Relaxed crystal structures

TcTe7S4O28 (P1), relaxed in r2SCAN+rVV10:
{"group": "P1", "cell": {"a": 8.776, "b": 6.967, "c": 9.317, "alpha": 90.71, "beta": 93.13, "gamma": 90.49}, "sites": [["Tc", "1a", 0.1931, 0.2093, 0.0154], ["Te", "1a", 0.2131, 0.1984, 0.4917], ["Te", "1a", 0.8, 0.1516, -0.0005], ["Te", "1a", 0.8103, 0.1558, 0.5103], ["Te", "1a", 0.2963, 0.8465, 0.2445], ["Te", "1a", 0.2966, 0.8663, 0.7481], ["Te", "1a", 0.6996, 0.8101, 0.2459], ["Te", "1a", 0.6988, 0.7874, 0.757], ["S", "1a", -0.0067, 0.4796, 0.2062], ["S", "1a", 0.0213, 0.4651, 0.7295], ["S", "1a", 0.5012, 0.529, 0.4582], ["S", "1a", 0.458, 0.516, 0.9539], ["O", "1a", 0.0007, 0.0891, 0.0577], ["O", "1a", 0.0192, 0.0915, 0.5486], ["O", "1a", 0.5061, 0.9076, 0.297], ["O", "1a", 0.5106, 0.905, 0.8028], ["O", "1a", -0.0056, 0.3398, 0.323], ["O", "1a", 0.06, 0.3124, 0.8371], ["O", "1a", 0.482, 0.6362, 0.0835], ["O", "1a", 0.5049, 0.6777, 0.5738], ["O", "1a", -0.0052, 0.6783, 0.258], ["O", "1a", 0.0107, 0.6547, 0.7945], ["O", "1a", 0.4165, 0.3143, 0.9901], ["O", "1a", 0.5018, 0.3339, 0.515], ["O", "1a", 0.1344, 0.4546, 0.1213], ["O", "1a", 0.1361, 0.4649, 0.618], ["O", "1a", 0.8553, 0.4454, 0.1078], ["O", "1a", 0.8677, 0.4105, 0.662], ["O", "1a", 0.3606, 0.5569, 0.3652], ["O", "1a", 0.3272, 0.5877, 0.8634], ["O", "1a", 0.6409, 0.5511, 0.3734], ["O", "1a", 0.5991, 0.5103, 0.8739], ["O", "1a", 0.2474, 0.9245, 0.433], ["O", "1a", 0.2493, 0.9635, 0.9281], ["O", "1a", 0.7837, 0.8932, 0.4292], ["O", "1a", 0.7726, 0.8743, 0.9436], ["O", "1a", 0.275, 0.1147, 0.1948], ["O", "1a", 0.3002, 0.1313, 0.6747], ["O", "1a", 0.7294, 0.0845, 0.1807], ["O", "1a", 0.7579, 0.0472, 0.6878]]}

TcTe7S4O27F (P1), relaxed in r2SCAN+rVV10:
{"group": "P1", "cell": {"a": 9.037, "b": 6.793, "c": 9.233, "alpha": 90.22, "beta": 91.55, "gamma": 88.93}, "sites": [["Tc", "1a", 0.1996, 0.2161, 0.0025], ["Te", "1a", 0.1974, 0.1839, 0.4847], ["Te", "1a", 0.7744, 0.1667, 0.0042], ["Te", "1a", 0.8051, 0.1729, 0.512], ["Te", "1a", 0.2997, 0.8386, 0.2379], ["Te", "1a", 0.2984, 0.8447, 0.7486], ["Te", "1a", 0.6931, 0.8123, 0.2564], ["Te", "1a", 0.693, 0.8017, 0.7528], ["S", "1a", -0.0059, 0.488, 0.2025], ["S", "1a", 0.0197, 0.4711, 0.7287], ["S", "1a", 0.5017, 0.5097, 0.4599], ["S", "1a", 0.4972, 0.5005, 0.9612], ["F", "1a", -0.0291, 0.068, 0.0577], ["O", "1a", 0.0077, 0.0843, 0.5418], ["O", "1a", 0.4982, 0.9083, 0.2976], ["O", "1a", 0.5019, 0.9111, 0.7921], ["O", "1a", -0.0029, 0.3389, 0.3183], ["O", "1a", 0.0475, 0.3081, 0.8358], ["O", "1a", 0.5033, 0.6459, 0.0793], ["O", "1a", 0.4992, 0.6575, 0.578], ["O", "1a", -0.008, 0.6892, 0.2578], ["O", "1a", 0.0163, 0.6644, 0.7967], ["O", "1a", 0.5134, 0.2958, 0.0144], ["O", "1a", 0.5107, 0.3075, 0.5135], ["O", "1a", 0.1302, 0.4638, 0.113], ["O", "1a", 0.1359, 0.4617, 0.6177], ["O", "1a", 0.8597, 0.4556, 0.1079], ["O", "1a", 0.872, 0.4337, 0.6579], ["O", "1a", 0.3686, 0.5371, 0.3649], ["O", "1a", 0.3548, 0.5229, 0.8796], ["O", "1a", 0.6402, 0.5431, 0.3746], ["O", "1a", 0.6252, 0.5312, 0.8633], ["O", "1a", 0.2369, 0.9048, 0.4286], ["O", "1a", 0.2477, 0.9465, 0.929], ["O", "1a", 0.7597, 0.9016, 0.4433], ["O", "1a", 0.7459, 0.8889, 0.9457], ["O", "1a", 0.265, 0.1104, 0.191], ["O", "1a", 0.2768, 0.1093, 0.671], ["O", "1a", 0.7233, 0.0977, 0.1923], ["O", "1a", 0.7507, 0.0785, 0.6959]]}

RuTe7S4O28 (P1), relaxed in r2SCAN+rVV10:
{"group": "P1", "cell": {"a": 8.733, "b": 6.962, "c": 9.311, "alpha": 90.62, "beta": 93.29, "gamma": 90.51}, "sites": [["Ru", "1a", 0.1896, 0.2099, 0.0139], ["Te", "1a", 0.2098, 0.2033, 0.4917], ["Te", "1a", 0.7989, 0.1537, -0.0039], ["Te", "1a", 0.8053, 0.1567, 0.5074], ["Te", "1a", 0.2902, 0.8541, 0.2407], ["Te", "1a", 0.2924, 0.8693, 0.7483], ["Te", "1a", 0.6957, 0.8123, 0.2419], ["Te", "1a", 0.695, 0.7871, 0.7558], ["S", "1a", -0.0087, 0.4791, 0.2029], ["S", "1a", 0.0155, 0.4624, 0.7309], ["S", "1a", 0.4959, 0.5358, 0.4573], ["S", "1a", 0.4523, 0.5148, 0.9522], ["O", "1a", 0.0005, 0.0876, 0.0598], ["O", "1a", 0.0153, 0.0946, 0.5484], ["O", "1a", 0.502, 0.9112, 0.2931], ["O", "1a", 0.5069, 0.9048, 0.8056], ["O", "1a", -0.0067, 0.3384, 0.3196], ["O", "1a", 0.0514, 0.3038, 0.8358], ["O", "1a", 0.4761, 0.6315, 0.0835], ["O", "1a", 0.5006, 0.6872, 0.5715], ["O", "1a", -0.0062, 0.6774, 0.2553], ["O", "1a", 0.0052, 0.6498, 0.7992], ["O", "1a", 0.4112, 0.3113, -0.0148], ["O", "1a", 0.4973, 0.3421, 0.5171], ["O", "1a", 0.1309, 0.4556, 0.1149], ["O", "1a", 0.1317, 0.4653, 0.6205], ["O", "1a", 0.8511, 0.4457, 0.1058], ["O", "1a", 0.8615, 0.4108, 0.6607], ["O", "1a", 0.354, 0.5625, 0.365], ["O", "1a", 0.3217, 0.5893, 0.8615], ["O", "1a", 0.6359, 0.5558, 0.372], ["O", "1a", 0.5947, 0.5107, 0.8729], ["O", "1a", 0.2423, 0.9301, 0.4296], ["O", "1a", 0.2431, 0.9642, 0.9295], ["O", "1a", 0.7825, 0.8948, 0.4247], ["O", "1a", 0.7729, 0.8759, 0.9412], ["O", "1a", 0.2766, 0.1257, 0.1938], ["O", "1a", 0.2988, 0.1333, 0.6742], ["O", "1a", 0.7261, 0.0863, 0.1767], ["O", "1a", 0.7507, 0.0468, 0.6837]]}

PaTcTe6SO16(SO4)3 (P1), relaxed in r2SCAN+rVV10:
{"group": "P1", "cell": {"a": 9.105, "b": 6.809, "c": 9.072, "alpha": 90, "beta": 91.13, "gamma": 88.07}, "sites": [["Tc", "1a", 0.1888, 0.2053, 0.0069], ["Te", "1a", 0.1949, 0.1819, 0.4836], ["Pa", "1a", 0.792, 0.1892, -0.0142], ["Te", "1a", 0.8011, 0.1752, 0.5126], ["Te", "1a", 0.3041, 0.8338, 0.2403], ["Te", "1a", 0.2996, 0.8426, 0.749], ["Te", "1a", 0.6978, 0.8291, 0.2606], ["Te", "1a", 0.6923, 0.7985, 0.7531], ["S", "1a", -0.0007, 0.5055, 0.2011], ["S", "1a", 0.0127, 0.4851, 0.7243], ["S", "1a", 0.5019, 0.4998, 0.462], ["S", "1a", 0.505, 0.4874, 0.9608], ["O", "1a", -0.0203, 0.0825, 0.0445], ["O", "1a", 0.0039, 0.0865, 0.5355], ["O", "1a", 0.498, 0.9099, 0.2975], ["O", "1a", 0.5007, 0.9127, 0.7859], ["O", "1a", -0.0051, 0.3636, 0.3227], ["O", "1a", 0.0287, 0.3235, 0.8384], ["O", "1a", 0.5067, 0.6348, 0.0769], ["O", "1a", 0.4964, 0.6411, 0.5861], ["O", "1a", -0.0015, 0.7089, 0.2507], ["O", "1a", 0.0087, 0.6792, 0.7912], ["O", "1a", 0.5346, 0.2846, 0.0176], ["O", "1a", 0.5057, 0.2947, 0.5134], ["O", "1a", 0.1351, 0.468, 0.1123], ["O", "1a", 0.1348, 0.4648, 0.6199], ["O", "1a", 0.8673, 0.4743, 0.102], ["O", "1a", 0.8689, 0.4516, 0.6478], ["O", "1a", 0.3691, 0.5348, 0.366], ["O", "1a", 0.3678, 0.4996, 0.874], ["O", "1a", 0.6387, 0.5332, 0.3786], ["O", "1a", 0.638, 0.5141, 0.8625], ["O", "1a", 0.2411, 0.9024, 0.4357], ["O", "1a", 0.2536, 0.9367, 0.9361], ["O", "1a", 0.7522, 0.9013, 0.4606], ["O", "1a", 0.7384, 0.8813, 0.9457], ["O", "1a", 0.2638, 0.109, 0.1964], ["O", "1a", 0.2635, 0.1088, 0.6783], ["O", "1a", 0.7333, 0.0943, 0.2055], ["O", "1a", 0.7597, 0.0901, 0.7105]]}

MoTe7S4O27F (P1), relaxed in r2SCAN+rVV10:
{"group": "P1", "cell": {"a": 8.829, "b": 7.009, "c": 9.316, "alpha": 90.75, "beta": 92.85, "gamma": 90.11}, "sites": [["Mo", "1a", 0.1948, 0.2206, 0.0075], ["Te", "1a", 0.2081, 0.192, 0.4936], ["Te", "1a", 0.803, 0.1575, 0.0054], ["Te", "1a", 0.8088, 0.1551, 0.512], ["Te", "1a", 0.3036, 0.8162, 0.2534], ["Te", "1a", 0.2965, 0.8616, 0.7521], ["Te", "1a", 0.7044, 0.8153, 0.2468], ["Te", "1a", 0.7009, 0.7953, 0.7616], ["S", "1a", -0.0078, 0.4827, 0.2127], ["S", "1a", 0.0186, 0.4676, 0.7227], ["S", "1a", 0.5024, 0.5257, 0.4557], ["S", "1a", 0.4651, 0.5187, 0.956], ["O", "1a", 0.0002, 0.0941, 0.0584], ["O", "1a", 0.0158, 0.086, 0.5481], ["O", "1a", 0.5056, 0.9023, 0.2976], ["O", "1a", 0.5106, 0.9079, 0.7989], ["O", "1a", -0.0072, 0.3395, 0.3272], ["O", "1a", 0.0503, 0.3203, 0.8339], ["O", "1a", 0.483, 0.6454, 0.0835], ["O", "1a", 0.5036, 0.6688, 0.5713], ["O", "1a", -0.0107, 0.6786, 0.27], ["O", "1a", 0.0105, 0.6596, 0.7824], ["O", "1a", 0.4317, 0.3198, 0.9958], ["O", "1a", 0.4907, 0.3301, 0.5046], ["O", "1a", 0.1331, 0.4646, 0.1299], ["O", "1a", 0.1371, 0.4585, 0.6139], ["O", "1a", 0.8553, 0.4502, 0.1139], ["O", "1a", 0.8674, 0.4172, 0.6516], ["O", "1a", 0.3586, 0.5615, 0.3589], ["O", "1a", 0.3337, 0.582, 0.8629], ["O", "1a", 0.6377, 0.5437, 0.3687], ["O", "1a", 0.6071, 0.5223, 0.8773], ["O", "1a", 0.2459, 0.9177, 0.4316], ["O", "1a", 0.2514, 0.9582, 0.9295], ["O", "1a", 0.7768, 0.8916, 0.4348], ["O", "1a", 0.7706, 0.8795, 0.9476], ["F", "1a", 0.287, 0.1132, 0.1983], ["O", "1a", 0.2945, 0.1269, 0.6751], ["O", "1a", 0.7321, 0.0847, 0.1882], ["O", "1a", 0.7596, 0.055, 0.6926]]}

TcTe7S4O27F (P1), relaxed in r2SCAN+rVV10:
{"group": "P1", "cell": {"a": 9.998, "b": 6.935, "c": 9.373, "alpha": 91.2, "beta": 62.54, "gamma": 91.81}, "sites": [["Tc", "1a", 0.2016, 0.214, -0.1016], ["Te", "1a", 0.2063, 0.1877, 0.405], ["Te", "1a", -0.1914, 0.1665, 0.0924], ["Te", "1a", -0.1935, 0.171, 0.5977], ["Te", "1a", 0.3006, 0.8186, 0.1177], ["Te", "1a", 0.2987, 0.8508, 0.6112], ["Te", "1a", 0.7004, 0.8127, -0.1066], ["Te", "1a", 0.7006, 0.8154, 0.3978], ["S", "1a", 0.0033, 0.4751, 0.2111], ["S", "1a", 0.0011, 0.4876, 0.71], ["S", "1a", 0.4991, 0.5254, 0.2101], ["S", "1a", 0.4679, 0.5118, 0.7229], ["O", "1a", 0.0036, 0.0956, 0.0378], ["O", "1a", 0.0046, 0.0915, 0.5481], ["O", "1a", 0.5052, 0.9056, 0.0447], ["O", "1a", 0.5089, 0.9107, 0.5477], ["O", "1a", 0.0058, 0.326, 0.3195], ["O", "1a", 0.0059, 0.3503, 0.8245], ["O", "1a", 0.4827, 0.638, -0.1571], ["O", "1a", 0.5042, 0.6758, 0.3199], ["O", "1a", 0.0068, 0.6709, 0.2707], ["O", "1a", -0.0047, 0.6888, 0.762], ["O", "1a", 0.4318, 0.3077, 0.7813], ["O", "1a", 0.4893, 0.3305, 0.2694], ["O", "1a", 0.1401, 0.4567, 0.0492], ["O", "1a", 0.1368, 0.4646, 0.5498], ["O", "1a", -0.1365, 0.4471, 0.1921], ["O", "1a", -0.1382, 0.4449, 0.6896], ["O", "1a", 0.3574, 0.5553, 0.1914], ["O", "1a", 0.336, 0.5685, 0.7005], ["O", "1a", 0.633, 0.5429, 0.0491], ["O", "1a", 0.6085, 0.5171, 0.5704], ["O", "1a", 0.2477, 0.9078, 0.3298], ["O", "1a", 0.2571, 0.9474, 0.8135], ["O", "1a", 0.7726, 0.8936, 0.0397], ["O", "1a", 0.7746, 0.8964, 0.5441], ["F", "1a", 0.2744, 0.1012, 0.0887], ["O", "1a", 0.2723, 0.1226, 0.5576], ["O", "1a", 0.7373, 0.086, -0.1874], ["O", "1a", 0.74, 0.0759, 0.3087]]}

TcTe7S4O27Cl (P1), relaxed in r2SCAN+rVV10:
{"group": "P1", "cell": {"a": 8.89, "b": 7.06, "c": 9.607, "alpha": 93.18, "beta": 88.91, "gamma": 92.82}, "sites": [["Tc", "1a", 0.1905, 0.2187, -0.0122], ["Te", "1a", 0.2118, 0.1881, 0.514], ["Te", "1a", 0.7967, 0.1623, 0.0099], ["Te", "1a", 0.8132, 0.1639, 0.5039], ["Te", "1a", 0.3156, 0.8037, 0.2799], ["Te", "1a", 0.2944, 0.856, 0.7528], ["Te", "1a", 0.715, 0.8034, 0.2497], ["Te", "1a", 0.6936, 0.8162, 0.7454], ["S", "1a", 0.0048, 0.4675, 0.2177], ["S", "1a", 0.001, 0.4809, 0.7161], ["S", "1a", 0.5048, 0.5195, 0.4617], ["S", "1a", 0.4582, 0.5305, 0.9441], ["O", "1a", -0.0067, 0.0986, 0.0363], ["O", "1a", 0.0087, 0.0903, 0.5504], ["O", "1a", 0.5219, 0.8719, 0.3213], ["O", "1a", 0.5039, 0.9203, 0.7928], ["O", "1a", 0.0139, 0.323, 0.3212], ["O", "1a", -0.0016, 0.3498, 0.8295], ["O", "1a", 0.4833, 0.6361, 0.0788], ["O", "1a", 0.507, 0.6701, 0.5732], ["O", "1a", 0.009, 0.6615, 0.2802], ["O", "1a", -0.0023, 0.6803, 0.7636], ["O", "1a", 0.4186, 0.3257, 0.9625], ["O", "1a", 0.4904, 0.3293, 0.5144], ["O", "1a", 0.136, 0.4557, 0.1159], ["O", "1a", 0.1404, 0.4551, 0.6265], ["O", "1a", 0.8611, 0.4344, 0.1386], ["O", "1a", 0.8654, 0.4342, 0.6254], ["O", "1a", 0.364, 0.5452, 0.3758], ["O", "1a", 0.3263, 0.6004, 0.8723], ["O", "1a", 0.6411, 0.5333, 0.3705], ["O", "1a", 0.5968, 0.5435, 0.8567], ["O", "1a", 0.2535, 0.9076, 0.4565], ["O", "1a", 0.2424, 0.9582, 0.9275], ["O", "1a", 0.793, 0.8935, 0.423], ["O", "1a", 0.7602, 0.8987, 0.9261], ["Cl", "1a", 0.3411, 0.1402, 0.2141], ["O", "1a", 0.2725, 0.1235, 0.6917], ["O", "1a", 0.7319, 0.0666, 0.1851], ["O", "1a", 0.7411, 0.0749, 0.6768]]}
